Relaxed surfaces of HfO4Ca4 (P4/nmm)

Miller indices refer to the conventional cell with roughly a = 3.4 Å, c = 23.6 Å. A slab's termination, or an adsorbate's site, needn't be the most stable one. Unless it was free, the lattice is the bulk crystal's, which may come from another functional.

A (001) slab (8 Ca, 2 Hf and 8 O atoms), relaxed in r2SCAN:
18
Lattice="3.4028 0 0 0 3.4028 0 0 0 35.7456" pbc="T T F"
Ca 0.851 0.851 7.471
O 2.552 2.552 7.576
O 0.851 0.851 9.904
Ca 2.552 2.552 9.858
Ca 0.851 0.851 12.246
O 2.552 2.552 12.312
Ca 2.552 2.552 14.648
O 0.851 0.851 14.757
Hf 0.851 0.851 16.991
Hf 2.552 2.552 18.754
O 2.552 2.552 20.989
Ca 0.851 0.851 21.097
O 0.851 0.851 23.434
Ca 2.552 2.552 23.499
O 2.552 2.552 25.842
Ca 0.851 0.851 25.888
O 0.851 0.851 28.17
Ca 2.552 2.552 28.274

A (001) slab with Ca2O2 beyond the crystal's formula (10 Ca, 2 Hf and 10 O atoms), relaxed in r2SCAN:
22
Lattice="3.4028 0 0 0 3.4028 0 0 0 40.5299" pbc="T T F"
Ca 2.552 2.552 7.479
O 0.851 0.851 7.568
Ca 0.851 0.851 9.86
O 2.552 2.552 9.893
O 0.851 0.851 12.31
Ca 2.552 2.552 12.251
Ca 0.851 0.851 14.648
O 2.552 2.552 14.694
Ca 2.552 2.552 17.042
O 0.851 0.851 17.144
Hf 0.851 0.851 19.383
Hf 2.552 2.552 21.146
O 2.552 2.552 23.386
Ca 0.851 0.851 23.488
O 0.851 0.851 25.836
Ca 2.552 2.552 25.882
O 2.552 2.552 28.22
Ca 0.851 0.851 28.279
O 0.851 0.851 30.637
Ca 2.552 2.552 30.67
O 2.552 2.552 32.962
Ca 0.851 0.851 33.051

A (001) slab with Ca4O4 beyond the crystal's formula (12 Ca, 2 Hf and 12 O atoms), relaxed in r2SCAN:
26
Lattice="3.4028 0 0 0 3.4028 0 0 0 45.3236" pbc="T T F"
Ca 0.851 0.851 7.496
O 2.552 2.552 7.57
O 0.851 0.851 9.896
Ca 2.552 2.552 9.872
Ca 0.851 0.851 12.263
O 2.552 2.552 12.308
O 0.851 0.851 14.701
Ca 2.552 2.552 14.659
Ca 0.851 0.851 17.051
O 2.552 2.552 17.09
Ca 2.552 2.552 19.443
O 0.851 0.851 19.537
Hf 0.851 0.851 21.782
Hf 2.552 2.552 23.542
O 2.552 2.552 25.786
Ca 0.851 0.851 25.881
O 0.851 0.851 28.233
Ca 2.552 2.552 28.273
O 2.552 2.552 30.622
Ca 0.851 0.851 30.665
O 0.851 0.851 33.016
Ca 2.552 2.552 33.061
O 2.552 2.552 35.427
Ca 0.851 0.851 35.452
O 0.851 0.851 37.753
Ca 2.552 2.552 37.828

A (001) slab with Ca2Hf2O2 beyond the crystal's formula (10 Ca, 4 Hf and 10 O atoms), relaxed in r2SCAN:
24
Lattice="3.4028 0 0 0 3.4028 0 0 0 44.5474" pbc="T T F"
Ca 2.552 2.552 7.314
O 0.851 0.851 7.69
Hf 0.851 0.851 9.788
Hf 2.552 2.552 11.586
O 2.552 2.552 13.838
Ca 0.851 0.851 13.922
O 0.851 0.851 16.286
Ca 2.552 2.552 16.305
Ca 0.851 0.851 18.692
O 2.552 2.552 18.676
O 0.851 0.851 21.076
Ca 2.552 2.552 21.079
Ca 0.851 0.851 23.468
O 2.552 2.552 23.472
O 0.851 0.851 25.871
Ca 2.552 2.552 25.855
Ca 0.851 0.851 28.242
O 2.552 2.552 28.261
Ca 2.552 2.552 30.625
O 0.851 0.851 30.709
Hf 0.851 0.851 32.961
Hf 2.552 2.552 34.76
O 2.552 2.552 36.858
Ca 0.851 0.851 37.234

A (001) slab with Ca6O6 beyond the crystal's formula (14 Ca, 2 Hf and 14 O atoms), relaxed in r2SCAN:
30
Lattice="3.4028 0 0 0 3.4028 0 0 0 50.1017" pbc="T T F"
Ca 2.552 2.552 7.507
O 0.851 0.851 7.573
Ca 0.851 0.851 9.879
O 2.552 2.552 9.897
O 0.851 0.851 12.308
Ca 2.552 2.552 12.27
Ca 0.851 0.851 14.666
O 2.552 2.552 14.697
O 0.851 0.851 17.094
Ca 2.552 2.552 17.058
Ca 0.851 0.851 19.449
O 2.552 2.552 19.482
Ca 2.552 2.552 21.837
O 0.851 0.851 21.926
Hf 0.851 0.851 24.171
Hf 2.552 2.552 25.931
O 2.552 2.552 28.176
Ca 0.851 0.851 28.265
O 0.851 0.851 30.62
Ca 2.552 2.552 30.652
Ca 0.851 0.851 33.044
O 2.552 2.552 33.007
O 0.851 0.851 35.405
Ca 2.552 2.552 35.436
Ca 0.851 0.851 37.831
O 2.552 2.552 37.794
O 0.851 0.851 40.205
Ca 2.552 2.552 40.223
O 2.552 2.552 42.529
Ca 0.851 0.851 42.594

A (001) slab with Ca8O8 beyond the crystal's formula (16 Ca, 2 Hf and 16 O atoms), relaxed in r2SCAN:
34
Lattice="3.4028 0 0 0 3.4028 0 0 0 54.9878" pbc="T T F"
Ca 0.851 0.851 7.564
O 2.552 2.552 7.623
O 0.851 0.851 9.947
Ca 2.552 2.552 9.934
Ca 0.851 0.851 12.325
O 2.552 2.552 12.358
O 0.851 0.851 14.748
Ca 2.552 2.552 14.721
Ca 0.851 0.851 17.114
O 2.552 2.552 17.142
O 0.851 0.851 19.537
Ca 2.552 2.552 19.506
Ca 0.851 0.851 21.896
O 2.552 2.552 21.925
Ca 2.552 2.552 24.282
O 0.851 0.851 24.368
Hf 0.851 0.851 26.614
Hf 2.552 2.552 28.374
O 2.552 2.552 30.619
Ca 0.851 0.851 30.705
O 0.851 0.851 33.063
Ca 2.552 2.552 33.091
Ca 0.851 0.851 35.482
O 2.552 2.552 35.45
O 0.851 0.851 37.846
Ca 2.552 2.552 37.874
O 2.552 2.552 40.24
Ca 0.851 0.851 40.267
O 0.851 0.851 42.629
Ca 2.552 2.552 42.663
O 2.552 2.552 45.04
Ca 0.851 0.851 45.054
O 0.851 0.851 47.365
Ca 2.552 2.552 47.424

A (001) slab with Ca16O14 beyond the crystal's formula (32 Ca, 4 Hf and 30 O atoms), relaxed in r2SCAN:
66
Lattice="3.4028 0 0 0 6.8056 0 0 0 54.9878" pbc="T T F"
Ca 0.851 0.743 7.479
Ca 0.851 4.351 7.479
O 2.552 5.95 7.611
O 0.851 0.84 9.924
O 0.851 4.255 9.924
Ca 2.552 5.95 9.95
Ca 2.552 2.547 9.967
Ca 0.851 0.841 12.338
O 2.552 2.547 12.337
Ca 0.851 4.254 12.338
O 2.552 5.95 12.35
O 0.851 0.847 14.733
Ca 2.552 2.548 14.733
O 0.851 4.248 14.733
Ca 2.552 5.951 14.734
Ca 0.851 0.847 17.125
O 2.552 2.548 17.128
Ca 0.851 4.25 17.125
O 2.552 5.951 17.13
O 0.851 0.848 19.526
Ca 2.552 2.549 19.515
O 0.851 4.25 19.526
Ca 2.552 5.952 19.515
Ca 0.851 0.848 21.904
O 2.552 2.549 21.916
Ca 0.851 4.251 21.904
O 2.552 5.952 21.916
Ca 2.552 2.55 24.286
Ca 2.552 5.953 24.286
O 0.851 0.849 24.361
O 0.851 4.252 24.36
Hf 0.851 0.85 26.616
Hf 0.851 4.254 26.615
Hf 2.552 2.553 28.372
Hf 2.552 5.954 28.373
O 2.552 2.554 30.627
O 2.552 5.957 30.628
Ca 0.851 0.853 30.702
Ca 0.851 4.255 30.702
O 0.851 0.853 33.072
Ca 2.552 2.555 33.084
O 0.851 4.256 33.072
Ca 2.552 5.958 33.084
Ca 0.851 0.854 35.473
O 2.552 2.555 35.462
Ca 0.851 4.257 35.473
O 2.552 5.958 35.462
O 0.851 0.855 37.86
Ca 2.552 2.556 37.863
O 0.851 4.257 37.858
Ca 2.552 5.959 37.863
Ca 0.851 0.855 40.255
O 2.552 2.555 40.255
Ca 0.851 4.258 40.253
O 2.552 5.96 40.255
Ca 2.552 2.562 42.65
O 0.851 4.258 42.638
O 0.851 0.855 42.651
Ca 2.552 5.955 42.65
Ca 0.851 0.856 45.021
Ca 0.851 4.258 45.038
O 2.552 2.563 45.064
O 2.552 5.954 45.064
O 0.851 4.258 47.377
Ca 2.552 2.659 47.509
Ca 2.552 5.858 47.508

A (001) slab with Ca12O10 beyond the crystal's formula (28 Ca, 4 Hf and 26 O atoms), relaxed in r2SCAN:
58
Lattice="3.4028 0 0 0 6.8056 0 0 0 50.1017" pbc="T T F"
Ca 2.552 2.654 7.433
Ca 2.552 5.851 7.433
O 0.851 4.253 7.564
Ca 0.851 0.85 9.92
O 2.552 2.557 9.876
Ca 0.851 4.253 9.902
O 2.552 5.948 9.876
O 0.851 0.85 12.289
Ca 2.552 2.556 12.29
O 0.851 4.253 12.302
Ca 2.552 5.95 12.29
Ca 0.851 0.85 14.684
O 2.552 2.551 14.685
Ca 0.851 4.253 14.686
O 2.552 5.955 14.685
O 0.851 0.85 17.083
Ca 2.552 2.551 17.074
O 0.851 4.253 17.084
Ca 2.552 5.955 17.074
Ca 0.851 0.85 19.463
O 2.552 2.552 19.473
Ca 0.851 4.253 19.463
O 2.552 5.955 19.473
Ca 2.552 2.552 21.844
Ca 2.552 5.955 21.844
O 0.851 0.85 21.917
O 0.851 4.253 21.918
Hf 0.851 0.851 24.172
Hf 0.851 4.253 24.172
Hf 2.552 2.552 25.929
Hf 2.552 5.955 25.929
O 2.552 2.552 28.184
O 2.552 5.955 28.184
Ca 0.851 0.851 28.258
Ca 0.851 4.254 28.258
O 0.851 0.851 30.628
Ca 2.552 2.552 30.638
O 0.851 4.254 30.628
Ca 2.552 5.955 30.638
Ca 0.851 0.851 33.027
O 2.552 2.553 33.018
Ca 0.851 4.254 33.027
O 2.552 5.955 33.017
O 0.851 0.852 35.417
Ca 2.552 2.553 35.418
O 0.851 4.253 35.417
Ca 2.552 5.956 35.416
Ca 0.851 0.847 37.812
O 2.552 2.553 37.812
Ca 0.851 4.259 37.812
O 2.552 5.956 37.8
O 0.851 0.846 40.226
Ca 2.552 2.553 40.182
O 0.851 4.26 40.226
Ca 2.552 5.956 40.199
O 2.552 5.956 42.538
Ca 0.851 0.749 42.668
Ca 0.851 4.357 42.668
